Relaxed point defects in HgZn2O3 (Fdd2)

Each is one defect in a periodic cell, named by the atoms that it adds and removes. Nearby atoms may have rearranged, and its site needn't be the most stable one. Unless it was free, the lattice is the bulk crystal's, which may come from another functional.

One interstitial Ni atom (Hg12NiO36Zn24, net moment 1.7 μB), relaxed in r2SCAN with the lattice free:
73
Lattice="-0.0018 0.014 -9.3093 -10.2969 -0.0041 4.6526 -0.0021 10.2354 4.6395" pbc="T T T"
O -0.189 1.51 -8.137
Zn -1.723 1.681 -6.943
O -1.525 3.393 -5.931
O -1.731 0.231 -5.554
Zn -6.891 0.025 -4.685
Zn -6.88 3.357 -4.669
Hg -3.386 3.558 -4.667
Zn -3.576 0.154 -4.646
Zn -0.031 3.386 -4.624
O -3.714 8.573 -3.695
O -6.692 1.686 -3.62
O -3.613 1.646 -3.458
O -6.85 4.843 -3.364
O -0.058 4.894 -3.309
O -3.42 5.438 -3.336
Hg -1.707 8.564 -3.19
Zn -8.539 5.089 -2.375
Zn -5.147 5.123 -2.373
Hg -1.672 1.648 -2.317
Hg -8.541 1.683 -2.314
Zn -5.196 1.833 -2.335
Zn -1.746 5.186 -2.288
Zn -5.179 8.52 -2.328
O -4.936 3.481 -1.266
O -8.373 6.735 -1.306
O -5.372 6.827 -1.327
O -1.891 3.593 -1.164
O -5.159 0.264 -1.116
O -8.78 3.595 -1.145
O -1.587 6.707 -1.023
O -5.179 10.009 -1.048
Ni -1.761 8.543 -0.57
Hg -10.24 6.553 -0.163
Zn -6.832 0.011 -0.066
Zn -3.482 0.061 -0.126
Zn -10.17 0.121 -0.021
Zn -3.419 3.305 0.01
Hg -6.821 3.522 -0.013
Zn -6.901 6.91 -0.031
Hg -3.711 6.498 0.072
O -0.297 8.551 0.869
O -3.112 8.659 0.916
O -3.22 1.621 1.049
O -7.056 8.586 1.01
O -9.999 8.658 1.04
O -7.022 1.567 1.095
O -10.09 1.719 1.082
O -6.886 5.415 1.266
O -3.44 4.763 1.375
Hg -5.157 8.624 2.239
Hg -5.117 1.648 2.296
Zn -8.531 1.809 2.302
Zn -8.585 5.124 2.283
Zn -5.223 5.078 2.296
Zn -1.695 5.055 2.305
Zn -8.535 8.471 2.34
Zn -1.718 8.454 2.331
O -1.91 6.771 3.349
O -8.388 3.471 3.363
O -4.99 6.701 3.359
O -8.743 6.788 3.353
O -5.326 3.551 3.483
O -8.563 0.284 3.567
O -1.701 9.941 3.62
O -8.543 9.99 3.592
Zn -10.223 0.046 4.553
Zn -3.492 6.781 4.562
Hg -10.255 3.414 4.651
Zn -10.175 6.71 4.666
Hg -6.864 6.715 4.676
O -6.667 8.686 5.733
O -10.268 5.306 5.991
Hg -8.614 8.667 6.883
